Relaxed structures from a DFT study of these cases:
- Mo in place of one Ni atom in the top plane of the Ni-terminated δ-Ni2Si(100) surface; axes b < a < c
- Mo in place of one Ni atom 0.7 Å below the Ni-terminated δ-Ni2Si(100) surface; axes b < a < c
- Mo in place of one Ni atom 3.8 Å below the Ni-terminated δ-Ni2Si(100) surface; axes b < a < c
- Mo in place of one Ni atom 4.4 Å below the Ni-terminated δ-Ni2Si(100) surface; axes b < a < c

They can include metastable forms, forms that only their symmetry keeps from distorting, and reference structures, such as a clean host or a free molecule. Many lattices were held, and may come from another functional. Learned potentials proposed many of the starting structures, and made any amorphous part.

A slab (1 Mo, 39 Ni and 20 Si atoms), relaxed in rev-vdW-DF2 with the first 24 atoms held:
60
Lattice="7.9554 0 0 -3.4654 6.5672 0 0 0 25.6" pbc="T T F"
Ni 0.833 1.489 5.5
Ni -0.9 4.773 5.5
Ni 3.056 2.662 6.145
Ni 1.323 5.945 6.145
Si 6.811 0.446 6.372
Si 5.078 3.729 6.372
Si 2.833 0.446 6.732
Si 1.101 3.729 6.732
Ni -0.922 2.662 6.958
Ni -2.655 5.945 6.958
Ni 4.811 1.489 7.603
Ni 3.078 4.773 7.603
Ni 1.412 1.794 8.006
Ni -0.321 5.078 8.006
Ni 7.145 0.622 8.652
Ni 5.412 3.905 8.652
Si 3.39 2.838 8.878
Si 1.657 6.122 8.878
Si -0.588 2.838 9.238
Si -2.321 6.122 9.238
Ni 3.167 0.622 9.464
Ni 1.434 3.905 9.464
Ni 5.39 1.794 10.109
Ni 3.657 5.078 10.109
Ni 0.826 1.49 10.522
Ni -0.903 4.767 10.523
Ni 3.058 2.661 11.141
Ni 1.323 5.948 11.141
Si 6.818 0.45 11.384
Si 5.085 3.732 11.384
Si 2.834 0.447 11.753
Si 1.097 3.729 11.751
Ni -0.915 2.667 12.019
Ni -2.646 5.95 12.007
Ni 4.808 1.488 12.604
Ni 3.074 4.773 12.577
Ni 1.392 1.783 13.012
Ni -0.343 5.07 13.014
Ni 7.126 0.626 13.645
Ni 5.403 3.891 13.647
Si 3.379 2.841 13.884
Si 1.654 6.115 13.89
Si -0.659 2.803 14.342
Si -2.369 6.099 14.317
Ni 3.134 0.605 14.445
Ni 1.391 3.885 14.438
Ni 3.61 5.056 15.025
Ni 5.292 1.743 15.144
Ni 0.882 1.517 15.524
Ni -0.858 4.799 15.53
Ni 3.023 2.64 16.103
Ni 1.283 5.932 16.109
Ni -0.937 2.652 16.736
Ni -2.705 5.929 16.7
Si 2.757 0.408 16.79
Si 6.75 0.389 16.792
Si 1.081 3.719 16.77
Si 5.007 3.723 16.772
Ni 3.023 4.74 17.413
Mo 4.754 1.473 17.708

A slab (1 Mo, 39 Ni and 20 Si atoms), relaxed in rev-vdW-DF2 with the first 24 atoms held:
60
Lattice="7.9554 0 0 -3.4654 6.5672 0 0 0 25.6" pbc="T T F"
Ni 0.833 1.489 5.5
Ni -0.9 4.773 5.5
Ni 3.056 2.662 6.145
Ni 1.323 5.945 6.145
Si 6.811 0.446 6.372
Si 5.078 3.729 6.372
Si 2.833 0.446 6.732
Si 1.101 3.729 6.732
Ni -0.922 2.662 6.958
Ni -2.655 5.945 6.958
Ni 4.811 1.489 7.603
Ni 3.078 4.773 7.603
Ni 1.412 1.794 8.006
Ni -0.321 5.078 8.006
Ni 7.145 0.622 8.652
Ni 5.412 3.905 8.652
Si 3.39 2.838 8.878
Si 1.657 6.122 8.878
Si -0.588 2.838 9.238
Si -2.321 6.122 9.238
Ni 3.167 0.622 9.464
Ni 1.434 3.905 9.464
Ni 5.39 1.794 10.109
Ni 3.657 5.078 10.109
Ni 0.819 1.494 10.533
Ni -0.918 4.749 10.525
Ni 3.052 2.661 11.121
Ni 1.323 5.946 11.146
Si 6.805 0.451 11.382
Si 5.078 3.716 11.437
Si 2.822 0.454 11.732
Si 1.103 3.715 11.764
Ni -2.66 5.945 11.99
Ni -0.91 2.661 12.062
Ni 4.768 1.504 12.604
Ni 3.086 4.728 12.585
Ni 1.409 1.753 13.048
Ni -0.334 5.098 12.971
Ni 7.124 0.611 13.632
Ni 5.436 3.909 13.72
Si 1.623 6.108 13.859
Si 3.449 2.843 14.033
Si -2.354 6.133 14.267
Si -0.631 2.771 14.404
Ni 1.442 3.841 14.404
Ni 3.12 0.625 14.53
Ni 3.553 5.098 15.046
Ni 5.347 1.697 15.085
Ni -0.665 4.82 15.39
Ni 0.769 1.455 15.725
Ni 1.341 5.908 16.08
Ni 3.061 2.627 16.277
Si 1.001 3.686 16.743
Mo -2.583 5.415 16.692
Si 6.839 0.456 16.832
Ni -1.205 2.864 16.798
Si 2.836 0.396 16.884
Ni 4.831 1.244 17.543
Ni 2.936 4.801 17.486
Si 4.691 3.378 17.853

A slab (1 Mo, 39 Ni and 20 Si atoms), relaxed in rev-vdW-DF2 with the first 24 atoms held:
60
Lattice="7.9554 0 0 -3.4654 6.5672 0 0 0 25.6" pbc="T T F"
Ni 0.833 1.489 5.5
Ni -0.9 4.773 5.5
Ni 3.056 2.662 6.145
Ni 1.323 5.945 6.145
Si 6.811 0.446 6.372
Si 5.078 3.729 6.372
Si 2.833 0.446 6.732
Si 1.101 3.729 6.732
Ni -0.922 2.662 6.958
Ni -2.655 5.945 6.958
Ni 4.811 1.489 7.603
Ni 3.078 4.773 7.603
Ni 1.412 1.794 8.006
Ni -0.321 5.078 8.006
Ni 7.145 0.622 8.652
Ni 5.412 3.905 8.652
Si 3.39 2.838 8.878
Si 1.657 6.122 8.878
Si -0.588 2.838 9.238
Si -2.321 6.122 9.238
Ni 3.167 0.622 9.464
Ni 1.434 3.905 9.464
Ni 5.39 1.794 10.109
Ni 3.657 5.078 10.109
Ni 0.826 1.485 10.523
Ni -0.921 4.761 10.529
Ni 1.317 5.942 11.14
Ni 3.045 2.656 11.153
Si 6.823 0.452 11.333
Si 5.077 3.729 11.465
Si 2.83 0.429 11.747
Si 1.085 3.735 11.746
Ni -0.922 2.677 12.031
Ni -2.642 5.937 12.031
Ni 4.841 1.459 12.585
Ni 3.071 4.814 12.585
Ni 1.329 1.751 12.987
Ni -0.366 5.054 13.04
Ni 7.162 0.631 13.556
Si 3.197 2.736 13.654
Si 1.667 6.127 13.916
Mo 5.307 3.85 14.004
Si -0.494 2.764 14.389
Si -2.33 6.242 14.389
Ni 3.217 0.614 14.457
Ni 1.456 3.951 14.457
Ni 5.535 1.522 15.141
Ni 3.515 5.352 15.141
Ni 1.152 1.658 15.581
Ni -0.715 4.871 15.65
Ni 3.34 2.812 15.911
Ni 1.345 5.957 16.269
Si 5.245 3.818 16.738
Si 2.929 0.611 16.797
Ni -0.77 2.63 16.756
Si 1.291 3.714 16.797
Ni -2.596 6.09 16.757
Si 6.766 0.422 17.028
Ni 4.866 1.65 17.473
Ni 3.243 4.728 17.473

A slab (1 Mo, 39 Ni and 20 Si atoms), relaxed in rev-vdW-DF2 with the first 24 atoms held:
60
Lattice="7.9554 0 0 -3.4654 6.5672 0 0 0 25.6" pbc="T T F"
Ni 0.833 1.489 5.5
Ni -0.9 4.773 5.5
Ni 3.056 2.662 6.145
Ni 1.323 5.945 6.145
Si 6.811 0.446 6.372
Si 5.078 3.729 6.372
Si 2.833 0.446 6.732
Si 1.101 3.729 6.732
Ni -0.922 2.662 6.958
Ni -2.655 5.945 6.958
Ni 4.811 1.489 7.603
Ni 3.078 4.773 7.603
Ni 1.412 1.794 8.006
Ni -0.321 5.078 8.006
Ni 7.145 0.622 8.652
Ni 5.412 3.905 8.652
Si 3.39 2.838 8.878
Si 1.657 6.122 8.878
Si -0.588 2.838 9.238
Si -2.321 6.122 9.238
Ni 3.167 0.622 9.464
Ni 1.434 3.905 9.464
Ni 5.39 1.794 10.109
Ni 3.657 5.078 10.109
Ni 0.794 1.468 10.568
Ni -0.946 4.748 10.557
Ni 3.063 2.665 11.135
Ni 1.321 5.944 11.102
Si 6.766 0.422 11.472
Si 5.055 3.718 11.481
Si 2.783 0.463 11.695
Si 1.087 3.678 11.695
Ni -0.955 2.64 12.075
Ni -2.692 5.931 12.076
Ni 4.735 1.424 12.673
Ni 2.981 4.746 12.673
Ni 1.464 1.823 13.097
Mo -0.269 5.105 13.185
Ni 7.201 0.652 13.724
Ni 5.407 3.904 13.744
Si 3.415 2.851 14.055
Si 1.767 6.18 14.13
Si -0.602 2.827 14.432
Si -2.339 6.118 14.432
Ni 3.144 0.669 14.704
Ni 1.461 3.86 14.705
Ni 5.39 1.777 15.171
Ni 3.643 5.09 15.171
Ni 0.894 1.522 15.689
Ni -0.856 4.797 15.792
Ni 3.059 2.664 16.298
Ni 1.256 5.912 16.316
Si 6.715 0.397 16.903
Ni -0.942 2.633 16.874
Ni -2.691 5.948 16.874
Si 2.796 0.472 16.99
Si 1.1 3.686 16.99
Si 5.015 3.697 16.984
Ni 4.789 1.474 17.569
Ni 3.052 4.765 17.568
